Relaxed surfaces of Mg6B14SO30 (R3)

Miller indices refer to the conventional cell with roughly a = 8.6 Å, c = 21.3 Å. A slab's termination, or an adsorbate's site, needn't be the most stable one. Unless it was free, the lattice is the bulk crystal's, which may come from another functional.

A (01-12) slab (28 B, 12 Mg, 60 O and 2 S atoms), relaxed in r2SCAN with the first 37 atoms held:
102
Lattice="8.5947 0 0 0 8.6714 0 0 0 26.3832" pbc="T T F"
S 0 4.357 11.419
B 0.003 0.122 11.516
Mg 6.231 2.194 11.543
B 4.32 4.458 11.468
Mg 1.868 6.338 11.467
Mg 6.713 6.324 11.486
Mg 2.342 2.173 11.574
O 3.658 5.62 12.224
O 0.648 1.137 12.327
O 4.297 1.246 12.274
O 1.197 4.449 12.289
O 7.424 4.423 12.327
O 7.959 7.775 12.332
O 4.941 3.543 12.37
B 4.297 2.458 13.119
B 4.284 6.238 13.264
O 5.656 6.304 13.317
O 7.204 1.878 13.362
O 2.906 2.802 13.433
O 1.363 7.054 13.366
B 8.58 1.531 13.54
B 0 7.465 13.588
Mg 0.013 4.473 14.14
O 3.565 6.927 14.208
Mg 4.319 0.256 14.321
O 5.046 2.164 14.347
O 0.692 2.532 14.266
O 7.867 6.424 14.268
O 0 0.123 14.516
B 2.122 2.324 14.526
B 2.128 6.68 14.543
B 6.463 6.684 14.538
B 6.45 2.302 14.558
O 2.384 0.894 14.773
O 6.214 8.091 14.787
O 6.82 3.753 14.899
O 1.853 5.228 14.859
O 3.613 3.777 6.469
O 2.723 6.016 6.91
O 5.676 2.723 7.135
B 4.333 2.755 7.087
B 3.582 4.99 7.121
O 5.674 7.033 7.249
O 1.356 1.43 7.435
B 0.252 1.992 7.645
O 0.708 6.969 7.718
O 3.695 1.714 7.762
B 2.015 6.889 7.76
O 7.822 2.651 7.913
B 5.67 5.919 7.902
O 4.53 5.114 8.132
B 6.389 2.296 8.295
Mg 4.718 8.374 8.251
B 2.44 1.987 8.403
O 6.275 0.893 8.636
O 2.129 3.366 8.609
O 6.71 5.219 8.612
O 2.731 7.832 8.639
Mg 0.132 5.481 8.691
O 6.042 3.052 9.519
B 5.931 4.417 9.515
B 2.551 4.215 9.617
O 2.042 5.441 9.645
B 2.004 8.568 9.625
O 2.276 1.248 9.662
B 6.703 0.139 9.771
O 6.036 7.699 10.029
O 0.072 3.252 10.498
O 7.659 0.744 10.567
O 3.343 3.713 10.628
O 5.374 5.054 10.587
O 8.421 5.658 10.649
O 1.201 8.057 10.595
B 1.384 0.123 15.472
B 7.065 0.159 15.64
O 6.821 1.534 15.709
O 6.036 5.864 15.683
O 1.799 7.457 15.694
O 2.375 3.101 15.801
B 2.297 4.46 15.923
B 6.228 4.509 15.902
O 1.064 0.761 16.706
O 7.568 8.351 16.832
O 4.291 1.338 16.933
O 5.899 4.051 17.124
O 2.55 5.08 17.088
B 8.416 0.69 17.362
O 4.622 7.653 17.354
Mg 2.302 2.003 17.618
Mg 6.329 2.212 17.689
Mg 2.542 6.96 17.879
S 4.399 0.303 18.003
Mg 5.521 5.896 17.974
O 8.119 1.642 18.209
B 3.167 4.568 18.392
O 3.05 0.208 18.631
O 2.964 3.335 18.746
O 0.841 6.985 18.752
O 5.469 0.708 18.897
O 3.809 5.637 18.895
B 8.259 6.586 18.89
O 7.088 6.164 19.016
